Relaxed surfaces of Mo2TcSi (P42/mmc)

Miller indices refer to the conventional cell with roughly a = 4.8 Å, c = 4.9 Å. A slab's termination, or an adsorbate's site, needn't be the most stable one. Unless it was free, the lattice is the bulk crystal's, which may come from another functional.

A (110) slab (12 Mo, 6 Si and 6 Tc atoms), relaxed in RPBE:
24
Lattice="4.9162 0 0 0 6.9104 0 0 0 24.9456" pbc="T T F"
Si 2.458 1.679 7.493
Mo 0 1.238 8.179
Mo 2.458 5.902 8.265
Tc 1.239 3.429 9.185
Tc 3.677 3.429 9.185
Mo 0 6.066 9.635
Mo 2.458 0.733 9.888
Si 0 1.67 10.782
Si 2.458 5.178 10.786
Mo 2.458 2.595 11.648
Mo 0 4.374 11.582
Tc 1.229 6.9 12.473
Tc 3.687 6.9 12.473
Mo 0 2.595 13.298
Mo 2.458 4.374 13.364
Si 2.458 1.67 14.163
Si 0 5.178 14.159
Mo 0 0.733 15.058
Mo 2.458 6.066 15.31
Tc 1.219 3.429 15.761
Tc 3.697 3.429 15.761
Mo 0 5.902 16.681
Mo 2.458 1.238 16.767
Si 0 1.679 17.452

A (110) slab with N added as an adsorbate (24 Mo, 1 N, 12 Si and 12 Tc atoms), relaxed in RPBE with the first 34 atoms held:
49
Lattice="4.9162 6.9104 0 -4.9162 6.9104 0 0 0 24.9456" pbc="T T F"
Si -2.458 8.589 6.243
Si 2.458 8.589 6.243
Mo 0 1.238 6.929
Mo 0 8.148 6.929
Mo -2.458 5.902 7.015
Mo 2.458 5.902 7.015
Tc -1.239 3.429 7.935
Tc 1.239 3.429 7.935
Tc -1.239 10.339 7.935
Tc 1.239 10.339 7.935
Mo 0 6.066 8.385
Mo 0 12.976 8.385
Mo -2.458 7.643 8.638
Mo 2.458 7.643 8.638
Si 0 1.67 9.532
Si -2.458 5.178 9.536
Si 2.458 5.178 9.536
Si 0 8.58 9.532
Mo 0 4.374 10.332
Mo 0 11.285 10.332
Mo -2.458 9.505 10.398
Mo 2.458 9.505 10.398
Tc -3.687 6.9 11.223
Tc -1.229 6.9 11.223
Tc 1.229 6.9 11.223
Tc 3.687 6.9 11.223
Mo 0 2.595 12.048
Mo 0 9.505 12.048
Mo -2.458 4.374 12.114
Mo 2.458 4.374 12.114
Si 0 5.178 12.909
Si -2.458 8.58 12.913
Si 2.458 8.58 12.913
Si 0 12.089 12.909
Mo -0.017 0.73 13.85
Mo 2.458 6.122 13.886
Mo 0.017 7.64 13.85
Mo -2.458 6.117 13.982
Tc 1.225 3.414 14.48
Tc -1.222 3.487 14.529
Tc -1.225 10.324 14.48
Tc 1.222 10.398 14.529
Mo 0.36 5.947 15.534
Mo -2.458 8.135 15.498
Mo -0.36 12.857 15.534
Mo 2.458 8.209 15.685
N 2.458 6.202 15.935
Si 0.02 1.796 16.211
Si -0.02 8.707 16.211

A (110) slab with N added as an adsorbate (24 Mo, 1 N, 12 Si and 12 Tc atoms), relaxed in RPBE with the first 34 atoms held:
49
Lattice="4.9162 6.9104 0 -4.9162 6.9104 0 0 0 24.9456" pbc="T T F"
Si -2.458 8.589 6.243
Si 2.458 8.589 6.243
Mo 0 1.238 6.929
Mo 0 8.148 6.929
Mo -2.458 5.902 7.015
Mo 2.458 5.902 7.015
Tc -1.239 3.429 7.935
Tc 1.239 3.429 7.935
Tc -1.239 10.339 7.935
Tc 1.239 10.339 7.935
Mo 0 6.066 8.385
Mo 0 12.976 8.385
Mo -2.458 7.643 8.638
Mo 2.458 7.643 8.638
Si 0 1.67 9.532
Si -2.458 5.178 9.536
Si 2.458 5.178 9.536
Si 0 8.58 9.532
Mo 0 4.374 10.332
Mo 0 11.285 10.332
Mo -2.458 9.505 10.398
Mo 2.458 9.505 10.398
Tc -3.687 6.9 11.223
Tc -1.229 6.9 11.223
Tc 1.229 6.9 11.223
Tc 3.687 6.9 11.223
Mo 0 2.595 12.048
Mo 0 9.505 12.048
Mo -2.458 4.374 12.114
Mo 2.458 4.374 12.114
Si 0 5.178 12.909
Si -2.458 8.58 12.913
Si 2.458 8.58 12.913
Si 0 12.089 12.909
Mo 0.017 0.743 13.787
Mo 0.017 7.655 13.787
Mo -2.457 6.076 14.005
Mo 2.448 6.052 14.06
Tc 1.223 3.435 14.539
Tc -1.201 3.45 14.509
Tc -1.231 10.278 14.518
Tc 1.232 10.377 14.497
Mo -0.011 12.83 15.409
Mo 2.506 8.17 15.495
Mo -0.174 6.037 15.553
Mo -2.363 8.013 15.631
Si 0.055 1.681 16.193
Si 0.146 8.688 16.249
N -0.985 7.423 16.919

A (110) slab (24 Mo, 12 Si and 12 Tc atoms), relaxed in RPBE with the first 34 atoms held:
48
Lattice="4.9162 6.9104 0 -4.9162 6.9104 0 0 0 24.9456" pbc="T T F"
Si -2.458 8.589 6.243
Si 2.458 8.589 6.243
Mo 0 1.238 6.929
Mo 0 8.148 6.929
Mo -2.458 5.902 7.015
Mo 2.458 5.902 7.015
Tc -1.239 3.429 7.935
Tc 1.239 3.429 7.935
Tc -1.239 10.339 7.935
Tc 1.239 10.339 7.935
Mo 0 6.066 8.385
Mo 0 12.976 8.385
Mo -2.458 7.643 8.638
Mo 2.458 7.643 8.638
Si 0 1.67 9.532
Si -2.458 5.178 9.536
Si 2.458 5.178 9.536
Si 0 8.58 9.532
Mo 0 4.374 10.332
Mo 0 11.285 10.332
Mo -2.458 9.505 10.398
Mo 2.458 9.505 10.398
Tc -3.687 6.9 11.223
Tc -1.229 6.9 11.223
Tc 1.229 6.9 11.223
Tc 3.687 6.9 11.223
Mo 0 2.595 12.048
Mo 0 9.505 12.048
Mo -2.458 4.374 12.114
Mo 2.458 4.374 12.114
Si 0 5.178 12.909
Si -2.458 8.58 12.913
Si 2.458 8.58 12.913
Si 0 12.089 12.909
Mo 0.001 0.735 13.806
Mo -0.001 7.646 13.806
Mo -2.458 6.07 14.056
Mo 2.458 6.069 14.057
Tc -1.222 3.429 14.512
Tc 1.221 3.429 14.512
Tc -1.221 10.34 14.512
Tc 1.222 10.339 14.512
Mo 0.001 5.904 15.428
Mo -0.001 12.814 15.428
Mo -2.458 8.141 15.519
Mo 2.458 8.141 15.519
Si 0 1.676 16.204
Si 0 8.587 16.204

A (211) slab (16 Mo, 8 Si and 8 Tc atoms), relaxed in RPBE:
32
Lattice="6.9315 0 0 -0.0421 8.4806 0 0 0 21.5697" pbc="T T F"
Mo 2.789 3.773 7.527
Tc 0.652 7.941 7.559
Mo 3.411 0.64 7.809
Si 5.303 2.778 7.825
Mo 6.906 4.905 7.808
Si 5.054 6.992 7.837
Mo 1.041 2.259 8.273
Tc 2.392 6.466 8.345
Mo 6.165 0.715 9.267
Tc 4.213 4.964 9.349
Si 1.771 0.005 9.808
Mo 3.521 2.039 9.752
Si 1.672 4.236 9.83
Mo 6.842 6.272 9.763
Tc 6.002 3.508 10.312
Mo 4.361 7.753 10.313
Tc 0.93 2.123 11.258
Mo 2.528 6.359 11.257
Si 5.26 1.395 11.74
Mo 3.411 3.592 11.818
Si 5.161 5.626 11.761
Mo 0.047 7.84 11.807
Tc 2.719 0.667 12.221
Mo 0.766 4.916 12.303
Tc 4.498 7.645 13.225
Mo 5.89 3.372 13.297
Si 1.629 2.853 13.744
Si 1.835 7.119 13.733
Mo 0.025 0.726 13.762
Mo 3.521 4.991 13.76
Mo 4.143 1.858 14.042
Tc 6.238 6.17 14.01

A (211) slab with N added as an adsorbate (16 Mo, 1 N, 8 Si and 8 Tc atoms), relaxed in RPBE with the first 16 atoms held:
33
Lattice="6.9315 0 0 -0.0421 8.4806 0 0 0 21.5697" pbc="T T F"
Mo 2.789 3.773 6.277
Tc 0.652 7.941 6.309
Mo 3.411 0.64 6.559
Si 5.303 2.778 6.575
Mo 6.906 4.905 6.558
Si 5.054 6.992 6.587
Mo 1.041 2.259 7.023
Tc 2.392 6.466 7.095
Mo 6.165 0.715 8.017
Tc 4.213 4.964 8.099
Mo 3.521 2.039 8.502
Mo 6.842 6.272 8.513
Si 1.771 0.005 8.558
Si 1.672 4.236 8.58
Tc 6.002 3.508 9.062
Mo 4.361 7.753 9.063
Tc 0.922 2.121 10.008
Mo 2.541 6.347 10.017
Si 5.26 1.39 10.483
Si 5.165 5.628 10.514
Mo 0.043 7.821 10.54
Mo 3.417 3.585 10.599
Tc 2.699 0.653 10.94
Mo 0.782 4.895 11.052
Tc 4.504 7.701 11.981
Mo 5.901 3.3 12.134
Mo 0.028 0.668 12.519
Si 1.656 2.809 12.471
Si 1.819 7.104 12.481
Mo 3.567 5.016 12.585
Mo 4.104 1.708 12.816
Tc 6.176 6.081 12.812
N 5.243 4.558 13.602

A (211) slab with N added as an adsorbate (16 Mo, 1 N, 8 Si and 8 Tc atoms), relaxed in RPBE with the first 16 atoms held:
33
Lattice="6.9315 0 0 -0.0421 8.4806 0 0 0 21.5697" pbc="T T F"
Mo 2.789 3.773 6.277
Tc 0.652 7.941 6.309
Mo 3.411 0.64 6.559
Si 5.303 2.778 6.575
Mo 6.906 4.905 6.558
Si 5.054 6.992 6.587
Mo 1.041 2.259 7.023
Tc 2.392 6.466 7.095
Mo 6.165 0.715 8.017
Tc 4.213 4.964 8.099
Mo 3.521 2.039 8.502
Mo 6.842 6.272 8.513
Si 1.771 0.005 8.558
Si 1.672 4.236 8.58
Tc 6.002 3.508 9.062
Mo 4.361 7.753 9.063
Tc 0.926 2.112 9.967
Mo 2.542 6.363 9.994
Si 5.151 5.604 10.53
Si 5.227 1.405 10.558
Mo 3.406 3.566 10.594
Mo 0.024 7.831 10.553
Tc 2.664 0.638 10.988
Mo 0.803 4.912 11.035
Mo 5.965 3.409 12.043
Tc 4.468 7.648 11.977
Si 1.582 2.784 12.431
Mo 6.92 0.689 12.516
Si 1.835 7.094 12.494
Mo 3.564 4.954 12.63
Tc 6.273 6.223 12.747
Mo 3.975 1.924 12.886
N 4.7 3.659 13.587

A (210) slab (32 Mo, 16 Si and 16 Tc atoms), relaxed in RPBE:
64
Lattice="4.9162 0 0 0 21.8527 0 0 0 23.3211" pbc="T T F"
Si 0 19.636 7.544
Mo 0 13.256 8.048
Mo 0 2.35 8.053
Si 2.458 1.126 8.347
Si 2.458 12.041 8.26
Mo 2.458 20.14 8.278
Mo 2.458 3.755 8.397
Mo 2.458 14.718 8.399
Mo 2.458 9.308 8.464
Tc 1.21 17.579 8.62
Tc 3.706 17.579 8.62
Tc 1.197 6.606 8.652
Tc 3.719 6.606 8.652
Mo 0 0.133 8.884
Mo 0 11.077 8.937
Si 0 4.433 9.389
Si 0 15.369 9.358
Mo 0 8.784 9.91
Mo 0 19.75 10.129
Mo 2.458 21.255 10.437
Mo 2.458 4.834 10.532
Mo 2.458 10.375 10.548
Mo 2.458 15.782 10.532
Tc 1.23 2.169 10.612
Tc 3.686 2.169 10.612
Si 2.458 7.659 10.616
Tc 1.246 13.094 10.56
Tc 3.671 13.094 10.56
Si 2.458 18.603 10.628
Mo 0 6.599 11.19
Mo 0 17.511 11.184
Si 0 10.893 11.647
Si 0 0.033 11.674
Mo 0 4.328 12.131
Mo 0 15.268 12.137
Si 2.458 3.267 12.705
Tc 1.23 8.757 12.709
Tc 3.686 8.757 12.709
Si 2.458 14.176 12.693
Mo 2.458 0.552 12.773
Mo 2.458 6.093 12.789
Mo 2.458 16.997 12.789
Tc 1.246 19.685 12.761
Tc 3.671 19.685 12.761
Mo 2.458 11.524 12.884
Mo 0 13.029 13.192
Mo 0 2.143 13.411
Si 0 6.494 13.933
Si 0 17.41 13.963
Mo 0 10.793 14.437
Mo 0 21.702 14.384
Tc 1.197 4.32 14.669
Tc 3.719 4.32 14.669
Tc 1.21 15.2 14.701
Tc 3.706 15.2 14.701
Mo 2.458 1.618 14.857
Mo 2.458 7.172 14.924
Mo 2.458 18.061 14.922
Si 2.458 9.8 14.974
Mo 2.458 12.639 15.043
Si 2.458 20.738 15.061
Mo 0 8.576 15.268
Mo 0 19.523 15.273
Si 0 13.143 15.777

A (210) slab with N added as an adsorbate (64 Mo, 1 N, 32 Si and 32 Tc atoms), relaxed in RPBE with the first 70 atoms held:
129
Lattice="9.8323 0 0 0 21.8527 0 0 0 23.3211" pbc="T T F"
Si 0 19.636 6.294
Si 4.916 19.636 6.294
Mo 0 2.35 6.803
Mo 4.916 2.35 6.803
Mo 0 13.256 6.798
Mo 4.916 13.256 6.798
Si 2.458 12.041 7.01
Si 7.374 12.041 7.01
Mo 2.458 20.14 7.028
Mo 7.374 20.14 7.028
Si 2.458 1.126 7.097
Si 7.374 1.126 7.097
Mo 2.458 3.755 7.147
Mo 7.374 3.755 7.147
Mo 2.458 14.718 7.149
Mo 7.374 14.718 7.149
Mo 2.458 9.308 7.214
Mo 7.374 9.308 7.214
Tc 1.197 6.606 7.402
Tc 3.719 6.606 7.402
Tc 6.113 6.606 7.402
Tc 8.635 6.606 7.402
Tc 1.21 17.579 7.37
Tc 3.706 17.579 7.37
Tc 6.126 17.579 7.37
Tc 8.623 17.579 7.37
Mo 0 0.133 7.634
Mo 4.916 0.133 7.634
Mo 0 11.077 7.687
Mo 4.916 11.077 7.687
Si 0 4.433 8.139
Si 4.916 4.433 8.139
Si 0 15.369 8.108
Si 4.916 15.369 8.108
Mo 0 8.784 8.66
Mo 4.916 8.784 8.66
Mo 0 19.75 8.879
Mo 4.916 19.75 8.879
Mo 2.458 21.255 9.187
Mo 7.374 21.255 9.187
Mo 2.458 4.834 9.282
Mo 7.374 4.834 9.282
Mo 2.458 10.375 9.298
Mo 7.374 10.375 9.298
Tc 1.246 13.094 9.31
Tc 3.671 13.094 9.31
Tc 6.162 13.094 9.31
Tc 8.587 13.094 9.31
Mo 2.458 15.782 9.282
Mo 7.374 15.782 9.282
Tc 1.23 2.169 9.362
Tc 3.686 2.169 9.362
Tc 6.146 2.169 9.362
Tc 8.602 2.169 9.362
Si 2.458 7.659 9.366
Si 7.374 7.659 9.366
Si 2.458 18.603 9.378
Si 7.374 18.603 9.378
Mo 0 6.599 9.94
Mo 4.916 6.599 9.94
Mo 0 17.511 9.934
Mo 4.916 17.511 9.934
Si 0 0.033 10.424
Si 4.916 0.033 10.424
Si 0 10.893 10.397
Si 4.916 10.893 10.397
Mo 0 4.328 10.881
Mo 4.916 4.328 10.881
Mo 0 15.268 10.887
Mo 4.916 15.268 10.887
Si 2.458 14.172 11.445
Si 7.374 14.18 11.443
Mo 2.458 0.553 11.509
Mo 7.374 0.554 11.526
Si 2.458 3.309 11.547
Si 7.374 3.261 11.453
Mo 2.458 6.09 11.539
Mo 7.374 6.093 11.54
Tc 1.245 8.754 11.468
Tc 3.671 8.754 11.468
Tc 6.152 8.769 11.456
Tc 8.597 8.769 11.456
Mo 2.458 16.996 11.541
Mo 7.374 16.998 11.541
Tc 1.244 19.687 11.509
Tc 3.672 19.687 11.509
Tc 6.16 19.688 11.511
Tc 8.589 19.689 11.511
Mo 2.458 11.513 11.634
Mo 7.374 11.528 11.632
Mo 0 13.031 11.943
Mo 4.917 13.031 11.943
Mo 0.009 2.155 12.148
Mo 4.907 2.155 12.148
Si 4.932 6.547 12.598
Si 9.817 6.547 12.598
Si 0.002 17.414 12.712
Si 4.915 17.414 12.712
Mo 0.002 21.707 13.135
Mo 4.914 21.707 13.135
Mo 0.006 10.775 13.19
Mo 4.911 10.775 13.19
Tc 8.602 4.35 13.423
Tc 6.147 4.35 13.423
Tc 1.12 4.439 13.493
Tc 3.797 4.439 13.493
Tc 1.21 15.2 13.455
Tc 3.707 15.2 13.455
Tc 6.124 15.201 13.454
Tc 8.625 15.201 13.455
Mo 2.458 1.572 13.59
Mo 7.374 1.618 13.613
Mo 7.374 7.175 13.685
Si 2.458 9.769 13.741
Si 7.374 9.802 13.717
Mo 2.458 18.061 13.674
Mo 7.374 18.062 13.669
Mo 2.458 7.066 13.839
Mo 2.458 12.628 13.787
Mo 7.374 12.646 13.786
Si 2.458 20.736 13.816
Si 7.374 20.742 13.813
Mo 4.92 8.562 14.032
Mo 9.829 8.562 14.032
Mo 0.001 19.529 14.025
Mo 4.916 19.529 14.025
Si 0.001 13.131 14.527
Si 4.915 13.131 14.527
N 2.458 5.314 14.7

A (210) slab with N added as an adsorbate (64 Mo, 1 N, 32 Si and 32 Tc atoms), relaxed in RPBE with the first 70 atoms held:
129
Lattice="9.8323 0 0 0 21.8527 0 0 0 23.3211" pbc="T T F"
Si 0 19.636 6.294
Si 4.916 19.636 6.294
Mo 0 2.35 6.803
Mo 4.916 2.35 6.803
Mo 0 13.256 6.798
Mo 4.916 13.256 6.798
Si 2.458 12.041 7.01
Si 7.374 12.041 7.01
Mo 2.458 20.14 7.028
Mo 7.374 20.14 7.028
Si 2.458 1.126 7.097
Si 7.374 1.126 7.097
Mo 2.458 3.755 7.147
Mo 7.374 3.755 7.147
Mo 2.458 14.718 7.149
Mo 7.374 14.718 7.149
Mo 2.458 9.308 7.214
Mo 7.374 9.308 7.214
Tc 1.197 6.606 7.402
Tc 3.719 6.606 7.402
Tc 6.113 6.606 7.402
Tc 8.635 6.606 7.402
Tc 1.21 17.579 7.37
Tc 3.706 17.579 7.37
Tc 6.126 17.579 7.37
Tc 8.623 17.579 7.37
Mo 0 0.133 7.634
Mo 4.916 0.133 7.634
Mo 0 11.077 7.687
Mo 4.916 11.077 7.687
Si 0 4.433 8.139
Si 4.916 4.433 8.139
Si 0 15.369 8.108
Si 4.916 15.369 8.108
Mo 0 8.784 8.66
Mo 4.916 8.784 8.66
Mo 0 19.75 8.879
Mo 4.916 19.75 8.879
Mo 2.458 21.255 9.187
Mo 7.374 21.255 9.187
Mo 2.458 4.834 9.282
Mo 7.374 4.834 9.282
Mo 2.458 10.375 9.298
Mo 7.374 10.375 9.298
Tc 1.246 13.094 9.31
Tc 3.671 13.094 9.31
Tc 6.162 13.094 9.31
Tc 8.587 13.094 9.31
Mo 2.458 15.782 9.282
Mo 7.374 15.782 9.282
Tc 1.23 2.169 9.362
Tc 3.686 2.169 9.362
Tc 6.146 2.169 9.362
Tc 8.602 2.169 9.362
Si 2.458 7.659 9.366
Si 7.374 7.659 9.366
Si 2.458 18.603 9.378
Si 7.374 18.603 9.378
Mo 0 6.599 9.94
Mo 4.916 6.599 9.94
Mo 0 17.511 9.934
Mo 4.916 17.511 9.934
Si 0 0.033 10.424
Si 4.916 0.033 10.424
Si 0 10.893 10.397
Si 4.916 10.893 10.397
Mo 0 4.328 10.881
Mo 4.916 4.328 10.881
Mo 0 15.268 10.887
Mo 4.916 15.268 10.887
Si 2.458 14.18 11.445
Si 7.374 14.177 11.444
Mo 7.374 0.544 11.488
Mo 2.458 0.553 11.525
Si 2.458 3.267 11.455
Si 7.374 3.271 11.461
Mo 2.458 6.098 11.535
Tc 6.148 8.75 11.459
Tc 8.601 8.75 11.459
Tc 1.23 8.763 11.458
Tc 3.687 8.763 11.458
Mo 2.458 16.999 11.542
Mo 7.374 16.996 11.536
Tc 1.245 19.681 11.513
Tc 3.671 19.681 11.513
Tc 6.163 19.695 11.506
Tc 8.585 19.695 11.506
Mo 7.374 6.065 11.564
Mo 2.458 11.526 11.634
Mo 7.375 11.522 11.632
Mo 0.001 13.031 11.943
Mo 4.916 13.031 11.943
Mo 0.002 2.131 12.13
Mo 4.914 2.131 12.13
Si 0.003 6.495 12.667
Si 4.913 6.495 12.667
Si 0.002 17.421 12.703
Si 4.914 17.421 12.703
Mo 4.921 21.699 13.124
Mo 9.827 21.699 13.124
Mo 0.001 10.798 13.186
Mo 4.916 10.798 13.186
Tc 1.219 4.343 13.431
Tc 3.698 4.343 13.431
Tc 6.059 4.303 13.492
Tc 8.69 4.303 13.492
Tc 1.209 15.209 13.455
Tc 3.707 15.208 13.455
Tc 6.124 15.212 13.453
Tc 8.624 15.212 13.453
Mo 2.458 1.617 13.602
Mo 7.374 1.709 13.683
Mo 2.458 7.169 13.674
Mo 7.374 7.228 13.682
Si 2.458 9.799 13.721
Si 7.374 9.831 13.735
Mo 2.458 18.067 13.68
Mo 7.374 18.07 13.667
Mo 2.457 12.64 13.789
Mo 7.373 12.647 13.791
Si 2.458 20.743 13.814
Si 7.374 20.764 13.789
Mo 4.935 8.574 14.013
Mo 9.814 8.574 14.013
Mo 0 19.524 14.028
Mo 4.916 19.524 14.028
Si 4.916 13.147 14.527
Si 9.829 13.147 14.527
N 7.375 3.37 14.7
